Relaxed point defects in InAs (P63mc)

Each is one defect in a periodic cell, named by the atoms that it adds and removes. Nearby atoms may have rearranged, and its site needn't be the most stable one. Unless it was free, the lattice is the bulk crystal's, which may come from another functional.

One interstitial K atom (As24In24K, charge +1), relaxed in r2SCAN+rVV10:
49
Lattice="8.5817 0 -7.0538 -4.2909 7.432 -7.0538 4.2909 7.432 7.0538" pbc="T T T"
K 4.274 7.422 -9.383
As 4.253 4.824 -7.964
As 2.013 8.695 -7.962
As 6.496 8.703 -7.945
In 2.065 6.139 -7.079
In 6.433 6.138 -7.071
In 4.245 9.928 -7.075
In 8.528 2.457 -7.035
In 6.386 13.573 -7.04
As 4.121 2.553 -4.486
As 2.132 6.211 -4.452
As 8.604 9.724 -4.477
As 4.322 9.927 -4.451
As 0.157 10.018 -4.479
As 8.585 2.464 -4.401
As -2.141 6.208 -4.398
As 6.446 6.159 -4.447
As 6.46 13.631 -4.411
In 6.221 1.37 -3.645
In 4.281 5.004 -3.558
In 6.407 8.624 -3.561
In 2.216 8.668 -3.557
In -1.917 8.801 -3.614
In 8.608 12.137 -3.647
In 8.607 4.948 -3.546
In 0.011 4.96 -3.54
In 4.313 12.4 -3.545
As 2.078 1.21 -0.876
As -0.011 4.916 -0.904
As 4.239 4.958 -0.929
As 8.534 4.956 -0.911
As 2.145 8.629 -0.929
As 6.369 8.615 -0.933
As 10.703 8.619 -0.871
As 4.231 12.338 -0.91
As -0.02 12.388 -0.87
In 4.182 2.504 -0.038
In 2.104 6.17 -0.004
In 6.378 6.156 -0.012
In 8.516 9.792 -0.05
In 0.058 9.909 -0.04
In 4.258 9.868 -0.009
In 2.127 13.603 0.02
As 2.17 6.171 2.632
As 6.464 6.218 2.622
As 4.269 9.92 2.626
In 6.377 8.664 3.549
In 4.339 5.017 3.552
In 2.198 8.625 3.553
